Relaxed structures from a DFT study of atomic H adsorbed on Ru(0001) precovered with 0.6 cymene per nm²

They can include metastable forms and reference structures, such as a clean host or a free molecule. Learned potentials proposed many of the starting structures, and made any amorphous part.

A slab (C10H15Ru100), relaxed in rev-vdW-DF2 with the first 50 atoms held:
125
Lattice="13.5531 0 0 -6.7765 11.7373 0 0 0 25" pbc="T T F"
Ru 0 1.565 6
Ru 2.711 1.565 6
Ru 5.421 1.565 6
Ru 8.132 1.565 6
Ru 10.842 1.565 6
Ru -1.355 3.912 6
Ru 1.355 3.912 6
Ru 4.066 3.912 6
Ru 6.777 3.912 6
Ru 9.487 3.912 6
Ru -2.711 6.26 6
Ru 0 6.26 6
Ru 2.711 6.26 6
Ru 5.421 6.26 6
Ru 8.132 6.26 6
Ru -4.066 8.607 6
Ru -1.355 8.607 6
Ru 1.355 8.607 6
Ru 4.066 8.607 6
Ru 6.776 8.607 6
Ru -5.421 10.955 6
Ru -2.711 10.955 6
Ru 0 10.955 6
Ru 2.711 10.955 6
Ru 5.421 10.955 6
Ru 1.355 0.782 8.138
Ru 4.066 0.782 8.138
Ru 6.777 0.782 8.138
Ru 9.487 0.782 8.138
Ru 12.198 0.782 8.138
Ru 0 3.13 8.138
Ru 2.711 3.13 8.138
Ru 5.421 3.13 8.138
Ru 8.132 3.13 8.138
Ru 10.843 3.13 8.138
Ru -1.355 5.477 8.138
Ru 1.355 5.477 8.138
Ru 4.066 5.477 8.138
Ru 6.777 5.477 8.138
Ru 9.487 5.477 8.138
Ru -2.711 7.825 8.138
Ru 0 7.825 8.138
Ru 2.711 7.825 8.138
Ru 5.421 7.825 8.138
Ru 8.132 7.825 8.138
Ru -4.066 10.172 8.138
Ru -1.355 10.172 8.138
Ru 1.355 10.172 8.138
Ru 4.066 10.172 8.138
Ru 6.777 10.172 8.138
Ru 6.774 8.608 10.248
Ru -0.003 1.567 10.263
Ru 2.71 1.567 10.275
Ru 5.418 1.566 10.273
Ru 8.129 1.568 10.271
Ru 10.844 1.566 10.274
Ru -1.353 3.915 10.269
Ru 1.353 3.913 10.276
Ru 4.063 3.913 10.276
Ru 6.775 3.913 10.286
Ru 9.487 3.915 10.275
Ru -2.712 6.263 10.261
Ru 0 6.258 10.271
Ru 2.707 6.263 10.27
Ru 5.424 6.261 10.278
Ru 8.128 6.261 10.273
Ru -4.068 8.611 10.276
Ru -1.357 8.604 10.279
Ru 1.352 8.607 10.272
Ru 4.063 8.605 10.28
Ru -5.419 10.951 10.273
Ru -2.712 10.956 10.285
Ru -0.003 10.953 10.274
Ru 2.703 10.957 10.283
Ru 5.423 10.957 10.277
Ru 1.358 0.818 12.328
Ru 4.059 0.784 12.34
Ru 6.779 0.782 12.335
Ru 0.012 3.135 12.34
Ru 2.712 3.127 12.341
Ru 5.416 3.135 12.339
Ru 8.124 3.138 12.338
Ru 9.522 5.446 12.325
Ru -1.352 5.473 12.334
Ru 1.354 5.479 12.341
Ru 4.037 5.451 12.331
Ru -2.668 7.812 12.33
Ru 0.003 7.824 12.342
Ru 2.669 7.8 12.331
Ru -1.354 10.165 12.34
Ru 1.331 10.175 12.333
Ru 9.46 0.789 12.36
Ru 12.215 0.814 12.352
Ru 10.842 3.151 12.365
Ru 6.782 5.431 12.356
Ru 5.391 7.801 12.369
Ru 8.173 7.799 12.408
Ru -4.023 10.196 12.354
Ru 4.023 10.183 12.356
Ru 6.779 10.205 12.359
H 10.834 1.571 13.426
H 3.707 10.421 14.217
C 6.902 7.113 14.413
C 8.075 9.255 14.407
C 5.625 7.795 14.534
C 6.813 9.968 14.515
C 8.155 7.819 14.551
C 5.575 9.229 14.609
H 6.905 6.043 14.688
H -4.575 9.828 14.682
H 4.799 7.212 14.939
H 6.86 10.974 14.933
H 9.402 6.117 15.043
H -3.289 7.678 15.028
H 2.962 8.187 15.033
C 4.308 9.926 15.082
C 9.308 7.19 15.286
H 11.917 0.189 15.458
C 3.278 8.992 15.718
H 2.374 9.563 15.973
C 4.579 11.139 15.981
H 3.623 11.579 16.297
H 9.161 7.282 16.378
H 3.677 8.537 16.639
H 5.141 10.835 16.878

A slab (C10H15Ru100), relaxed in rev-vdW-DF2 with the first 50 atoms held:
125
Lattice="13.5531 0 0 -6.7765 11.7373 0 0 0 25" pbc="T T F"
Ru 0 1.565 6
Ru 2.711 1.565 6
Ru 5.421 1.565 6
Ru 8.132 1.565 6
Ru 10.842 1.565 6
Ru -1.355 3.912 6
Ru 1.355 3.912 6
Ru 4.066 3.912 6
Ru 6.777 3.912 6
Ru 9.487 3.912 6
Ru -2.711 6.26 6
Ru 0 6.26 6
Ru 2.711 6.26 6
Ru 5.421 6.26 6
Ru 8.132 6.26 6
Ru -4.066 8.607 6
Ru -1.355 8.607 6
Ru 1.355 8.607 6
Ru 4.066 8.607 6
Ru 6.776 8.607 6
Ru -5.421 10.955 6
Ru -2.711 10.955 6
Ru 0 10.955 6
Ru 2.711 10.955 6
Ru 5.421 10.955 6
Ru 1.355 0.782 8.138
Ru 4.066 0.782 8.138
Ru 6.777 0.782 8.138
Ru 9.487 0.782 8.138
Ru 12.198 0.782 8.138
Ru 0 3.13 8.138
Ru 2.711 3.13 8.138
Ru 5.421 3.13 8.138
Ru 8.132 3.13 8.138
Ru 10.843 3.13 8.138
Ru -1.355 5.477 8.138
Ru 1.355 5.477 8.138
Ru 4.066 5.477 8.138
Ru 6.777 5.477 8.138
Ru 9.487 5.477 8.138
Ru -2.711 7.825 8.138
Ru 0 7.825 8.138
Ru 2.711 7.825 8.138
Ru 5.421 7.825 8.138
Ru 8.132 7.825 8.138
Ru -4.066 10.172 8.138
Ru -1.355 10.172 8.138
Ru 1.355 10.172 8.138
Ru 4.066 10.172 8.138
Ru 6.777 10.172 8.138
Ru 5.417 6.26 10.249
Ru -0.001 1.568 10.274
Ru 2.709 1.571 10.28
Ru 5.423 1.565 10.281
Ru 8.135 1.564 10.277
Ru 10.843 1.565 10.275
Ru -1.354 3.911 10.271
Ru 1.354 3.911 10.267
Ru 4.07 3.917 10.276
Ru 6.774 3.912 10.271
Ru 9.489 3.915 10.267
Ru -2.709 6.254 10.27
Ru -0.005 6.261 10.274
Ru 2.714 6.262 10.278
Ru 8.134 6.261 10.276
Ru -4.061 8.611 10.288
Ru -1.353 8.607 10.28
Ru 1.356 8.61 10.281
Ru 4.068 8.602 10.28
Ru 6.779 8.612 10.276
Ru -5.426 10.958 10.269
Ru -2.711 10.957 10.28
Ru 0.006 10.959 10.266
Ru 2.712 10.957 10.277
Ru 5.426 10.956 10.268
Ru 1.357 0.78 12.34
Ru 4.063 0.798 12.339
Ru 6.777 0.79 12.338
Ru 9.491 0.782 12.341
Ru 12.2 0.78 12.341
Ru -0.009 3.119 12.335
Ru 2.684 3.098 12.337
Ru 8.165 3.103 12.33
Ru 10.843 3.134 12.341
Ru -1.363 5.478 12.337
Ru 1.313 5.467 12.334
Ru 6.803 5.463 12.349
Ru 9.522 5.454 12.328
Ru 0.006 7.823 12.336
Ru 2.671 7.853 12.346
Ru 1.364 10.167 12.338
Ru 4.061 10.202 12.333
Ru 6.771 10.219 12.33
Ru 5.431 3.081 12.354
Ru 4.013 5.461 12.431
Ru -2.69 7.805 12.355
Ru 8.17 7.842 12.355
Ru 5.424 7.852 12.376
Ru -4.072 10.2 12.353
Ru -1.334 10.182 12.358
H -2.703 9.395 13.419
C 5.376 4.759 14.366
H 8.584 7.707 14.384
C 6.593 5.547 14.491
H 1.272 5.611 14.508
C 4.003 6.781 14.462
C 5.199 7.605 14.541
H 5.474 3.685 14.617
C 4.063 5.343 14.576
C 6.486 6.984 14.579
H 3.061 7.277 14.74
H 2.872 3.574 14.773
H 7.471 5.068 14.935
H 5.095 8.612 14.954
C 7.671 7.77 15.055
H 7.438 8.829 15.212
C 3.021 4.527 15.336
C 1.67 5.215 15.474
H 0.913 4.514 15.85
H 8.063 7.335 15.992
H 1.719 6.079 16.157
H 4.479 3.568 16.675
C 3.554 4.158 16.732
H 2.807 3.564 17.279
H 3.762 5.069 17.316

A slab (C10H15Ru100), relaxed in rev-vdW-DF2 with the first 50 atoms held:
125
Lattice="13.5531 0 0 -6.7765 11.7373 0 0 0 25" pbc="T T F"
Ru 0 1.565 6
Ru 2.711 1.565 6
Ru 5.421 1.565 6
Ru 8.132 1.565 6
Ru 10.842 1.565 6
Ru -1.355 3.912 6
Ru 1.355 3.912 6
Ru 4.066 3.912 6
Ru 6.777 3.912 6
Ru 9.487 3.912 6
Ru -2.711 6.26 6
Ru 0 6.26 6
Ru 2.711 6.26 6
Ru 5.421 6.26 6
Ru 8.132 6.26 6
Ru -4.066 8.607 6
Ru -1.355 8.607 6
Ru 1.355 8.607 6
Ru 4.066 8.607 6
Ru 6.776 8.607 6
Ru -5.421 10.955 6
Ru -2.711 10.955 6
Ru 0 10.955 6
Ru 2.711 10.955 6
Ru 5.421 10.955 6
Ru 1.355 0.782 8.138
Ru 4.066 0.782 8.138
Ru 6.777 0.782 8.138
Ru 9.487 0.782 8.138
Ru 12.198 0.782 8.138
Ru 0 3.13 8.138
Ru 2.711 3.13 8.138
Ru 5.421 3.13 8.138
Ru 8.132 3.13 8.138
Ru 10.843 3.13 8.138
Ru -1.355 5.477 8.138
Ru 1.355 5.477 8.138
Ru 4.066 5.477 8.138
Ru 6.777 5.477 8.138
Ru 9.487 5.477 8.138
Ru -2.711 7.825 8.138
Ru 0 7.825 8.138
Ru 2.711 7.825 8.138
Ru 5.421 7.825 8.138
Ru 8.132 7.825 8.138
Ru -4.066 10.172 8.138
Ru -1.355 10.172 8.138
Ru 1.355 10.172 8.138
Ru 4.066 10.172 8.138
Ru 6.777 10.172 8.138
Ru 5.421 1.567 10.248
Ru -0.003 1.564 10.275
Ru 2.711 1.57 10.275
Ru 8.126 1.568 10.28
Ru 10.844 1.562 10.275
Ru -1.355 3.91 10.272
Ru 1.354 3.909 10.276
Ru 4.066 3.908 10.275
Ru 6.779 3.908 10.277
Ru 9.486 3.91 10.281
Ru -2.712 6.259 10.275
Ru 0.002 6.26 10.28
Ru 2.715 6.258 10.285
Ru 5.418 6.262 10.266
Ru 8.134 6.263 10.275
Ru -4.069 8.608 10.276
Ru -1.36 8.603 10.28
Ru 1.356 8.607 10.278
Ru 4.072 8.61 10.268
Ru 6.772 8.607 10.271
Ru -5.423 10.952 10.268
Ru -2.71 10.952 10.279
Ru 0 10.951 10.277
Ru 2.708 10.952 10.265
Ru 5.42 10.953 10.274
Ru 1.317 0.77 12.328
Ru 9.519 0.772 12.331
Ru 12.198 0.78 12.341
Ru -0.002 3.127 12.338
Ru 8.176 3.149 12.348
Ru 10.839 3.124 12.338
Ru -1.364 5.468 12.339
Ru 4.063 5.509 12.337
Ru 6.785 5.521 12.333
Ru 9.494 5.481 12.335
Ru -2.726 7.806 12.335
Ru 5.418 7.836 12.334
Ru 8.14 7.833 12.337
Ru -4.107 10.154 12.327
Ru 1.401 10.163 12.33
Ru 4.059 10.177 12.34
Ru 6.779 10.169 12.341
Ru 4.041 0.767 12.354
Ru 6.801 0.769 12.373
Ru 2.666 3.149 12.354
Ru 5.438 3.181 12.427
Ru 1.36 5.459 12.359
Ru -0.003 7.817 12.353
Ru 2.724 7.837 12.361
Ru -1.356 10.12 12.359
H 1.352 7.037 13.432
C 4.125 2.342 14.365
H -1.656 9.822 14.381
C 4.207 0.896 14.498
C 6.685 1.084 14.537
C 6.563 2.533 14.46
H 6.924 5.463 14.517
C 5.506 0.275 14.583
H 3.144 2.79 14.615
C 5.285 3.193 14.57
H 7.461 3.103 14.741
H 4.353 5.116 14.739
H 3.353 0.37 14.936
H 7.61 0.676 14.954
C -1.172 10.594 15.059
H -0.135 10.282 15.234
C 5.091 4.508 15.32
C 6.364 5.329 15.474
H 6.134 6.34 15.838
H -1.759 10.463 15.986
H 7.072 4.857 16.175
H 3.499 3.747 16.632
C 4.474 4.247 16.706
H 4.327 5.197 17.24
H 5.142 3.613 17.311
